Relaxed structures: CuAgSiSSe2

In CuAgSiSSe2, every Cu atom was replaced by Li or Au. Each began in the structure of CuAgSiSSe2, and the atoms and the lattice relaxed within its symmetry.

LiAgSiSSe2 (P21), relaxed in PBEsol (VASP):
{"group": "P2_1", "cell": {"a": 6.869, "b": 6.208, "c": 7.042, "beta": 118.97}, "sites": [["Ag", "2a", 0.293, 0.9962, 0.2899], ["Li", "2a", 0.3034, 0.4792, 0.992], ["S", "2a", 0.0074, 0.3446, 0.639], ["Se", "2a", 0.3066, 0.8802, 0.9442], ["Se", "2a", 0.3234, 0.4092, 0.3525], ["Si", "2a", 0.005, 0.4825, 0.3507]]}

LiAgSiSSe2 (P21), relaxed in r2SCAN (VASP):
{"group": "P2_1", "cell": {"a": 6.994, "b": 6.231, "c": 7.099, "beta": 119.32}, "sites": [["Ag", "2a", 0.3016, 0.9887, 0.2931], ["Li", "2a", 0.3086, 0.4837, 0.9954], ["S", "2a", 0.0116, 0.3443, 0.6395], ["Se", "2a", 0.3072, 0.8818, 0.9382], ["Se", "2a", 0.3098, 0.4096, 0.3462], ["Si", "2a", 0.0018, 0.4837, 0.3512]]}

AgAuSiSSe2 (P21), relaxed in PBEsol (VASP) (doubtful: it relaxed to a cell whose proportions differ from the given one's by over 8%):
{"group": "P2_1", "cell": {"a": 7.012, "b": 5.613, "c": 8.204, "beta": 113.5}, "sites": [["Ag", "2a", 0.1425, 0.0738, 0.0538], ["Au", "2a", 0.2902, 0.5797, 0.091], ["S", "2a", 0.0145, 0.3188, 0.6203], ["Se", "2a", 0.2987, 0.3276, 0.3363], ["Se", "2a", 0.312, 0.8562, 0.8678], ["Si", "2a", 0.0003, 0.9356, 0.633]]}

AgAuSiSSe2 (P21), relaxed in r2SCAN (VASP) (doubtful: the cells may differ in a second way, such as a distortion that only some of them made, so their differences needn't come from the stated change):
{"group": "P2_1", "cell": {"a": 7.208, "b": 5.822, "c": 8.219, "beta": 115.27}, "sites": [["Ag", "2a", 0.1869, 0.0803, 0.0799], ["Au", "2a", 0.2625, 0.5872, 0.0937], ["S", "2a", 0.0161, 0.3023, 0.6189], ["Se", "2a", 0.2974, 0.8423, 0.8705], ["Se", "2a", 0.302, 0.3482, 0.352], ["Si", "2a", 0.0034, 0.4315, 0.3714]]}
